Relaxed structures from a DFT study of S on N's site at the threading screw (c-type) dislocation in GaN (P63mc)

They can include metastable forms and reference structures, such as a clean host or a free molecule. Learned potentials proposed many of the starting structures, and made any amorphous part.

The defect in the dipole's cell (Ga336N335S, net moment 0.9 μB), relaxed in r2SCAN:
672
Lattice="17.5781 -19.2567 2.5678 20.6375 19.2567 -2.5087 0 0 10.3674" pbc="T T T"
N 15.397 13.279 -1.383
N 16.972 10.526 -1.335
N 23.313 10.569 -1.309
N 24.898 13.333 -1.297
N 20.142 10.55 -1.244
N 18.556 13.306 -1.186
N 21.727 13.325 -1.163
N 23.299 16.094 -0.994
Ga 13.749 8.692 -0.911
Ga 26.519 8.74 -0.898
N 20.129 16.08 -0.948
Ga 15.354 11.435 -0.791
Ga 15.341 5.946 -0.656
Ga 24.907 6.009 -0.69
Ga 16.942 8.695 -0.68
Ga 23.324 8.737 -0.673
Ga 24.926 11.482 -0.738
Ga 20.134 8.717 -0.598
Ga 18.54 11.453 -0.616
Ga 21.732 11.472 -0.599
Ga 16.948 14.195 -0.565
Ga 18.537 5.962 -0.508
Ga 21.726 5.982 -0.515
Ga 20.135 14.21 -0.459
Ga 23.326 14.223 -0.512
N 4.252 3.241 -0.253
Ga 16.948 3.212 -0.325
Ga 20.135 3.227 -0.277
Ga 23.312 3.252 -0.345
Ga 18.537 16.951 -0.238
Ga 21.715 16.964 -0.226
Ga 12.196 0.462 0.02
Ga 15.38 0.466 -0.007
Ga 18.559 0.47 0.007
Ga 21.723 0.486 0.017
Ga 24.871 0.521 -0.016
N 32.819 3.216 -0.007
N 7.497 3.229 0.057
N 9.265 0.388 0.232
Ga 2.637 2.288 0.229
Ga 23.376 -2.266 0.397
Ga 5.83 2.286 0.351
Ga 34.467 2.262 0.377
N 28.271 -3.158 0.533
Ga 13.823 -2.283 0.48
N 9.052 5.947 0.504
N 31.242 5.984 0.458
Ga 26.573 -2.226 0.639
Ga 31.262 2.246 0.637
N 29.599 3.254 0.613
N 10.619 8.699 0.703
N 29.658 8.739 0.723
Ga 24.976 -5.024 0.798
N 8.949 -3.143 0.771
N 10.739 3.213 0.807
Ga 32.877 5.024 0.835
N 7.431 -5.921 0.912
Ga 12.243 -5.021 0.904
Ga 10.634 -2.242 0.934
Ga 9.051 2.383 0.871
Ga 7.394 5.028 0.873
N 28.06 5.981 0.914
N 12.22 5.942 0.975
N 13.791 8.692 1.045
Ga 10.652 -7.765 1.133
Ga 26.566 -7.789 1.094
N 26.481 8.741 1.057
Ga 28.15 -5.012 1.213
N 31.434 -3.215 1.167
Ga 8.984 7.773 1.155
N 15.393 11.431 1.162
N 24.898 11.502 1.217
N 5.817 -3.162 1.311
N 26.452 3.222 1.308
Ga 29.726 5.066 1.294
N 15.369 5.918 1.301
N 24.882 5.978 1.265
N 16.963 8.683 1.274
N 23.305 8.731 1.281
N 18.553 11.461 1.337
Ga 9.064 -4.981 1.357
N 13.798 3.136 1.439
Ga 10.581 5.02 1.393
N 18.547 5.932 1.446
N 21.722 5.95 1.439
N 20.135 8.707 1.355
N 21.723 11.484 1.354
N 16.98 14.216 1.388
N 23.31 14.255 1.442
Ga 7.479 -7.765 1.49
Ga 29.739 -7.801 1.459
N 34.545 -3.186 1.524
Ga 12.162 7.781 1.542
Ga 28.114 7.82 1.532
N 20.14 14.236 1.494
Ga 29.81 -2.33 1.594
N 16.967 3.165 1.632
N 23.322 3.183 1.612
Ga 31.35 -5.078 1.702
N 7.165 -0.37 1.66
S 28.318 0.241 1.712
N 20.145 3.18 1.679
Ga 13.757 10.527 1.656
Ga 26.522 10.575 1.708
N 18.553 16.99 1.715
N 21.718 17.002 1.728
Ga 5.879 -5.028 1.779
N 4.17 -0.39 1.802
Ga 28.134 2.512 1.796
Ga 26.507 5.103 1.802
Ga 15.346 7.778 1.843
Ga 24.922 7.83 1.84
Ga 7.4 -2.251 1.885
N 1.036 -0.41 1.85
N 32.941 -0.399 1.865
N 36.096 -0.418 1.918
N 15.408 0.394 1.948
Ga 13.749 5.024 1.87
Ga 16.954 10.519 1.897
Ga 23.332 10.568 1.922
Ga 15.378 13.242 1.852
Ga 24.931 13.323 1.932
N 29.834 -0.386 1.978
N 12.248 0.289 1.975
N 18.576 0.419 1.963
N 21.746 0.428 1.975
N 24.934 0.401 1.964
Ga 18.543 7.788 1.998
Ga 21.735 7.808 1.997
Ga 20.142 10.546 1.987
Ga 18.549 13.281 2.044
Ga 12.227 2.218 2.053
Ga 16.945 5.04 2.099
Ga 23.328 5.066 2.078
Ga 21.737 13.304 2.067
N 18.615 -16.023 2.247
Ga 4.255 -2.278 2.184
Ga 32.946 -2.311 2.166
N 2.624 2.352 2.185
Ga 20.139 5.053 2.162
Ga 23.327 16.059 2.234
N 15.404 -16.029 2.299
N 17.012 -2.338 2.279
N 20.198 -2.328 2.267
Ga 8.806 0.343 2.308
Ga 15.375 2.287 2.318
Ga 24.926 2.317 2.282
N 34.456 2.339 2.337
N 5.808 2.381 2.3
Ga 20.136 16.04 2.281
N 13.835 -2.362 2.432
N 23.394 -2.332 2.358
Ga 18.555 2.3 2.398
Ga 21.737 2.313 2.398
N 17.004 -13.29 2.497
N 20.214 -13.287 2.508
N 18.61 -5.074 2.487
N 21.804 -5.071 2.543
N 13.795 -13.288 2.643
N 18.609 -10.551 2.604
N 17.01 -7.814 2.628
N 20.21 -7.812 2.62
N 15.418 -5.08 2.582
N 26.596 -2.41 2.628
Ga 2.611 0.463 2.587
Ga 5.721 0.475 2.582
N 31.248 2.396 2.617
N 23.426 -13.291 2.692
N 15.405 -10.552 2.678
N 21.814 -10.553 2.686
Ga 16.995 -0.455 2.701
Ga 20.159 -0.448 2.708
Ga 23.309 -0.44 2.74
Ga 34.528 0.439 2.685
Ga 31.492 0.535 2.722
Ga 37.676 0.453 2.664
Ga 17.022 -16.974 2.797
N 13.814 -7.813 2.789
N 23.407 -7.816 2.763
N 24.994 -5.089 2.753
Ga 13.841 -0.46 2.752
N 8.965 2.27 2.827
N 7.423 5.059 2.827
N 32.849 5.081 2.791
N 25.015 -10.556 2.922
N 12.205 -10.53 2.9
N 12.232 -5.089 2.856
N 10.679 -2.421 2.894
Ga 26.326 -0.566 2.898
N 26.6 -7.809 3.049
Ga 18.605 -3.205 2.981
Ga 21.781 -3.201 3.025
Ga 4.206 3.212 2.974
Ga 15.421 -14.227 3.118
Ga 18.609 -14.223 3.056
Ga 21.794 -14.222 3.146
N 10.611 -7.767 3.09
Ga 15.439 -3.211 3.066
Ga 10.717 -0.535 3.105
N 9.031 7.765 3.113
Ga 17.016 -11.473 3.233
Ga 20.2 -11.471 3.24
Ga 17.023 -5.964 3.204
Ga 20.199 -5.959 3.187
N 28.196 -5.078 3.169
Ga 24.95 -3.229 3.213
Ga 32.885 3.204 3.209
Ga 15.429 -8.721 3.338
Ga 18.61 -8.717 3.257
Ga 21.79 -8.718 3.328
Ga 23.372 -5.967 3.324
N 9.011 -4.989 3.318
Ga 7.379 3.178 3.27
N 29.635 5.042 3.255
Ga 13.83 -11.468 3.379
Ga 23.383 -11.473 3.405
N 29.785 -7.807 3.415
N 7.433 -7.749 3.447
Ga 13.852 -5.973 3.38
Ga 12.301 -3.24 3.361
N 10.626 4.97 3.354
Ga 24.97 -8.722 3.548
N 29.91 -2.514 3.536
N 12.203 7.75 3.5
N 28.066 7.805 3.488
Ga 12.241 -8.699 3.563
Ga 26.55 -5.97 3.626
N 13.79 10.525 3.611
Ga 10.657 -11.451 3.669
Ga 10.655 -5.93 3.721
N 31.419 -5.106 3.65
N 5.845 -4.977 3.737
Ga 8.979 5.922 3.729
Ga 31.295 5.954 3.688
N 26.487 10.571 3.663
Ga 28.175 -3.262 3.754
N 7.43 -2.169 3.844
N 27.941 2.298 3.763
N 13.795 4.984 3.828
N 26.45 5.061 3.754
N 15.376 7.761 3.798
N 24.891 7.814 3.793
N 16.968 10.531 3.85
N 15.382 13.294 3.804
Ga 9.064 -8.687 3.892
Ga 28.149 -8.724 3.881
Ga 29.639 3.219 3.872
N 21.723 7.797 3.95
Ga 10.571 8.693 3.93
N 20.14 10.552 3.94
N 23.312 10.568 3.875
N 24.897 13.332 3.887
Ga 9.08 -3.163 3.976
N 12.241 2.175 3.999
Ga 10.564 3.135 4
N 23.3 5.043 4.03
N 18.552 7.778 3.95
Ga 29.703 8.726 3.951
N 18.55 13.31 3.998
N 21.724 13.326 4.021
Ga 29.749 -5.983 4.053
Ga 7.479 -5.926 4.14
N 32.99 -2.284 4.113
N 4.258 -2.231 4.14
N 16.964 5.011 4.053
N 20.136 5.027 4.115
Ga 28.104 5.983 4.141
Ga 29.805 -0.716 4.2
N 24.863 2.281 4.229
Ga 12.152 5.928 4.202
N 20.121 16.083 4.237
N 23.296 16.094 4.19
N 15.38 2.245 4.272
Ga 13.749 8.693 4.273
Ga 26.519 8.737 4.286
Ga 31.403 -3.331 4.422
N 18.554 2.264 4.352
N 21.72 2.274 4.351
Ga 15.348 11.444 4.392
Ga 24.925 11.481 4.446
Ga 5.899 -3.174 4.536
N 2.651 0.503 4.539
N 5.852 0.537 4.514
Ga 15.341 5.947 4.528
Ga 24.911 6.002 4.498
Ga 16.94 8.699 4.504
Ga 23.324 8.735 4.512
N 34.514 0.479 4.639
N 37.684 0.492 4.618
Ga 26.486 3.276 4.554
Ga 20.133 8.718 4.585
Ga 18.538 11.456 4.568
Ga 21.731 11.473 4.585
Ga 16.94 14.202 4.618
N 13.774 -0.51 4.708
N 16.972 -0.492 4.656
N 20.149 -0.485 4.661
N 23.301 -0.482 4.691
N 31.351 0.395 4.654
Ga 13.74 3.198 4.662
Ga 18.537 5.963 4.676
Ga 21.726 5.982 4.669
Ga 20.131 14.212 4.725
Ga 23.324 14.224 4.671
N 17.013 -16.917 4.754
Ga 34.537 -3.241 4.752
N 26.376 -0.491 4.794
Ga 23.312 3.25 4.837
N 18.595 -3.23 4.936
Ga 7.509 -0.403 4.899
Ga 28.005 0.517 4.86
N 4.253 3.241 4.931
Ga 16.947 3.212 4.859
Ga 20.134 3.227 4.908
Ga 18.525 16.954 4.946
N 18.606 -14.175 5.01
N 15.391 -3.233 5.022
N 21.796 -3.228 4.981
Ga 4.263 -0.448 5.037
Ga 21.71 16.965 4.958
N 15.408 -14.18 5.073
N 21.803 -14.166 5.099
N 20.208 -5.968 5.141
Ga 1.067 -0.461 5.081
Ga 32.935 -0.522 5.099
Ga 36.104 -0.478 5.149
N 10.465 -0.406 5.086
N 17.006 -11.443 5.186
N 20.208 -11.44 5.193
N 18.608 -8.706 5.21
N 17.004 -5.969 5.157
N 24.997 -3.237 5.171
Ga 12.196 0.461 5.204
Ga 15.379 0.467 5.177
Ga 18.557 0.471 5.192
Ga 21.72 0.485 5.206
Ga 24.843 0.533 5.206
N 7.497 3.23 5.241
N 32.822 3.216 5.171
N 13.805 -11.441 5.334
N 15.404 -8.705 5.291
N 21.811 -8.71 5.282
N 13.796 -5.962 5.336
N 23.411 -5.974 5.28
N 12.166 -3.205 5.324
N 23.411 -11.451 5.36
N 9.264 0.388 5.416
Ga 2.638 2.289 5.413
Ga 15.426 -16.058 5.525
Ga 18.608 -16.05 5.475
N 12.2 -8.698 5.519
N 25.014 -8.721 5.504
Ga 17.002 -2.285 5.509
Ga 20.184 -2.282 5.496
Ga 5.83 2.286 5.535
N 10.609 -11.456 5.626
N 26.615 -5.963 5.586
Ga 23.366 -2.269 5.584
Ga 34.469 2.262 5.56
N 31.235 5.972 5.644
Ga 17.014 -13.302 5.727
Ga 20.195 -13.297 5.738
N 10.591 -5.932 5.68
Ga 18.606 -5.038 5.718
N 28.238 -3.184 5.705
Ga 13.823 -2.283 5.664
N 9.052 5.949 5.688
Ga 18.607 -10.547 5.835
N 9.02 -8.694 5.848
N 28.196 -8.731 5.838
Ga 15.424 -5.039 5.813
Ga 21.789 -5.036 5.773
Ga 26.543 -2.283 5.837
Ga 31.272 2.258 5.828
N 29.592 3.217 5.813
Ga 13.836 -13.299 5.87
Ga 23.377 -13.304 5.919
Ga 15.424 -10.547 5.908
Ga 21.791 -10.548 5.916
Ga 17.017 -7.793 5.859
Ga 20.201 -7.792 5.85
N 10.619 8.702 5.886
N 29.656 8.736 5.907
Ga 13.833 -7.79 6.02
Ga 23.384 -7.797 5.994
N 29.789 -5.96 6.01
Ga 24.966 -5.037 5.99
N 8.948 -3.144 5.955
N 10.74 3.213 5.991
Ga 32.877 5.023 6.021
Ga 12.241 -10.54 6.128
N 7.431 -5.921 6.096
Ga 12.243 -5.021 6.088
Ga 10.634 -2.242 6.119
Ga 9.051 2.384 6.055
Ga 7.394 5.029 6.057
N 28.061 5.973 6.095
Ga 24.977 -10.559 6.15
N 12.22 5.943 6.158
N 13.791 8.694 6.228
N 26.483 8.738 6.241
Ga 10.651 -7.767 6.317
Ga 26.564 -7.793 6.278
Ga 8.985 7.775 6.339
N 15.391 11.435 6.344
Ga 28.146 -5.018 6.399
N 31.379 -3.177 6.354
N 24.898 11.5 6.401
Ga 9.063 -4.982 6.541
N 5.815 -3.162 6.495
N 26.482 3.185 6.505
Ga 29.714 5.04 6.475
N 15.369 5.918 6.484
N 24.894 5.965 6.451
N 16.963 8.684 6.457
N 20.135 8.707 6.538
N 23.308 8.727 6.465
N 18.553 11.462 6.521
N 21.724 11.482 6.538
Ga 29.738 -7.8 6.643
N 13.798 3.136 6.622
Ga 10.582 5.021 6.576
N 18.548 5.932 6.63
N 21.723 5.951 6.623
N 16.98 14.22 6.572
N 23.31 14.254 6.626
Ga 7.478 -7.766 6.674
N 34.526 -3.177 6.709
Ga 29.732 -2.231 6.746
Ga 12.162 7.782 6.726
Ga 28.114 7.812 6.715
N 20.14 14.236 6.678
N 7.164 -0.37 6.844
N 16.968 3.165 6.815
N 23.322 3.188 6.793
Ga 13.757 10.529 6.839
Ga 31.33 -5.051 6.884
N 28.261 0.358 6.872
N 20.146 3.18 6.863
Ga 26.523 10.572 6.891
N 18.554 16.992 6.898
N 21.718 17.002 6.911
Ga 5.878 -5.028 6.963
N 1.03 -0.41 7.035
N 4.168 -0.389 6.986
Ga 28.136 2.312 6.959
Ga 26.524 5.071 6.98
Ga 15.346 7.778 7.027
Ga 24.927 7.821 7.022
Ga 15.377 13.246 7.032
Ga 7.399 -2.252 7.069
N 32.899 -0.388 7.059
N 36.079 -0.415 7.105
N 15.409 0.394 7.132
N 18.581 0.418 7.147
Ga 13.749 5.025 7.054
Ga 16.954 10.521 7.08
Ga 23.333 10.565 7.105
Ga 24.931 13.321 7.115
N 29.559 -0.287 7.16
N 12.249 0.289 7.159
N 21.76 0.426 7.161
N 24.942 0.425 7.151
Ga 12.227 2.218 7.237
Ga 18.543 7.789 7.181
Ga 21.736 7.808 7.181
Ga 20.142 10.546 7.171
Ga 18.549 13.282 7.227
Ga 32.914 -2.304 7.348
Ga 16.946 5.04 7.282
Ga 20.14 5.053 7.345
Ga 23.331 5.067 7.261
Ga 21.737 13.303 7.25
N 18.616 -16.022 7.43
Ga 4.253 -2.278 7.368
N 2.623 2.352 7.368
Ga 23.327 16.058 7.417
N 15.406 -16.029 7.482
N 17.013 -2.338 7.463
N 20.203 -2.327 7.452
N 23.404 -2.322 7.542
Ga 8.806 0.343 7.491
Ga 15.376 2.287 7.502
Ga 24.929 2.33 7.462
N 34.451 2.342 7.52
N 5.807 2.381 7.484
Ga 20.136 16.04 7.464
N 13.835 -2.362 7.615
Ga 18.556 2.3 7.582
Ga 21.741 2.313 7.58
N 17.005 -13.289 7.681
N 20.214 -13.285 7.692
N 18.611 -5.073 7.671
N 21.808 -5.066 7.727
N 13.795 -13.289 7.827
N 18.609 -10.55 7.788
N 17.011 -7.814 7.812
N 20.212 -7.809 7.804
N 15.418 -5.081 7.766
N 26.633 -2.36 7.805
Ga 2.607 0.463 7.77
Ga 5.72 0.475 7.765
Ga 37.666 0.453 7.848
N 31.243 2.426 7.812
N 23.427 -13.29 7.876
N 15.405 -10.552 7.862
N 21.816 -10.549 7.87
N 23.412 -7.805 7.949
N 25.004 -5.057 7.945
Ga 13.842 -0.46 7.936
Ga 16.998 -0.454 7.885
Ga 26.528 -0.453 7.894
Ga 20.168 -0.447 7.891
Ga 23.344 -0.432 7.928
Ga 34.5 0.443 7.872
Ga 31.391 0.546 7.854
Ga 17.023 -16.974 7.981
N 13.814 -7.814 7.973
N 12.232 -5.09 8.039
N 8.965 2.27 8.01
N 7.423 5.06 8.01
N 32.852 5.083 7.977
N 25.016 -10.552 8.106
N 12.203 -10.534 8.084
N 10.679 -2.421 8.078
Ga 18.61 -14.222 8.24
N 26.602 -7.8 8.234
Ga 15.44 -3.211 8.25
Ga 18.609 -3.204 8.165
Ga 21.792 -3.194 8.208
Ga 4.205 3.212 8.157
Ga 15.421 -14.227 8.301
Ga 21.795 -14.221 8.33
N 10.61 -7.769 8.274
Ga 10.717 -0.535 8.289
N 9.031 7.765 8.296
Ga 17.016 -11.472 8.417
Ga 20.201 -11.468 8.423
Ga 18.611 -8.715 8.44
Ga 17.024 -5.963 8.387
Ga 20.203 -5.956 8.371
N 28.202 -5.062 8.359
Ga 24.985 -3.177 8.397
Ga 32.888 3.205 8.401
N 29.638 5.065 8.433
Ga 15.43 -8.721 8.521
Ga 21.793 -8.712 8.512
Ga 23.382 -5.951 8.507
N 9.011 -4.989 8.502
Ga 12.301 -3.24 8.545
Ga 7.378 3.178 8.454
N 10.626 4.97 8.538
Ga 13.829 -11.468 8.563
Ga 23.384 -11.471 8.589
N 7.433 -7.751 8.631
N 29.785 -7.803 8.599
Ga 13.852 -5.974 8.564
Ga 12.24 -8.701 8.746
Ga 24.973 -8.716 8.731
N 29.927 -2.477 8.696
N 12.203 7.75 8.684
N 28.067 7.811 8.671
Ga 26.554 -5.957 8.809
N 31.417 -5.094 8.833
N 13.791 10.523 8.795
N 26.488 10.573 8.846
Ga 10.653 -11.459 8.852
Ga 10.655 -5.931 8.904
N 5.846 -4.978 8.921
Ga 28.194 -3.238 8.928
N 27.951 2.348 8.915
N 26.452 5.075 8.934
Ga 8.979 5.922 8.913
Ga 31.299 5.963 8.867
N 7.431 -2.17 9.027
Ga 29.663 3.248 9.025
N 13.794 4.984 9.011
N 15.376 7.761 8.982
N 24.891 7.818 8.975
Ga 9.064 -8.69 9.076
Ga 28.149 -8.72 9.064
N 18.554 7.776 9.134
N 21.723 7.797 9.134
Ga 10.571 8.693 9.114
Ga 29.704 8.73 9.134
Ga 29.752 -5.978 9.237
Ga 9.081 -3.164 9.16
N 12.241 2.175 9.182
Ga 10.564 3.135 9.183
N 16.964 5.01 9.236
N 23.299 5.044 9.214
Ga 7.479 -5.927 9.324
N 32.994 -2.276 9.295
N 4.258 -2.231 9.323
Ga 29.754 -0.681 9.283
N 20.136 5.027 9.298
Ga 28.106 5.992 9.325
N 24.865 2.293 9.413
Ga 12.152 5.928 9.386
N 15.38 2.245 9.455
N 18.554 2.264 9.536
N 21.721 2.277 9.534
Ga 31.405 -3.315 9.593
Ga 5.899 -3.174 9.72
N 2.65 0.503 9.722
N 5.852 0.536 9.697
Ga 26.474 3.302 9.72
N 16.973 -0.492 9.839
N 20.151 -0.484 9.844
N 31.323 0.4 9.812
N 34.506 0.482 9.822
N 37.681 0.492 9.801
Ga 27.983 0.618 9.807
Ga 13.74 3.198 9.845
N 17.011 -16.917 9.938
Ga 34.536 -3.237 9.935
N 13.775 -0.51 9.892
N 23.305 -0.477 9.88
N 26.394 -0.451 9.863
N 18.598 -3.229 10.12
Ga 7.509 -0.403 10.082
N 18.607 -14.175 10.194
N 15.392 -3.233 10.206
N 21.804 -3.224 10.165
Ga 4.263 -0.449 10.22
N 15.408 -14.18 10.257
N 21.803 -14.166 10.283
N 17.005 -5.968 10.341
N 20.211 -5.966 10.325
Ga 1.065 -0.461 10.263
Ga 32.911 -0.509 10.263
Ga 36.099 -0.476 10.329
N 10.465 -0.406 10.269
N 17.007 -11.443 10.37
N 20.209 -11.439 10.376
N 18.61 -8.705 10.393
N 25.026 -3.21 10.357
N 13.807 -11.44 10.517
N 23.411 -11.449 10.543
N 15.405 -8.704 10.475
N 21.814 -8.706 10.465
N 13.797 -5.961 10.519
N 23.418 -5.965 10.463
N 12.167 -3.205 10.508
Ga 15.424 -16.059 10.709
Ga 18.606 -16.05 10.659
N 12.201 -8.695 10.702
N 25.016 -8.718 10.688
Ga 17.003 -2.285 10.692
Ga 20.189 -2.281 10.678
N 10.612 -11.449 10.808
N 26.622 -5.956 10.768
Ga 17.015 -13.302 10.91
Ga 20.196 -13.297 10.921
N 10.592 -5.931 10.863
Ga 18.607 -5.037 10.901
Ga 18.607 -10.546 11.018
N 9.021 -8.691 11.031
N 28.197 -8.73 11.021
Ga 17.018 -7.792 11.043
Ga 20.202 -7.791 11.034
Ga 15.425 -5.038 10.996
Ga 21.793 -5.033 10.956
Ga 13.838 -13.297 11.054
Ga 23.378 -13.304 11.102
Ga 15.426 -10.546 11.092
Ga 21.792 -10.547 11.099
Ga 13.834 -7.788 11.204
Ga 23.387 -7.792 11.176
N 29.794 -5.959 11.194
Ga 24.978 -10.557 11.334
Ga 12.243 -10.537 11.311
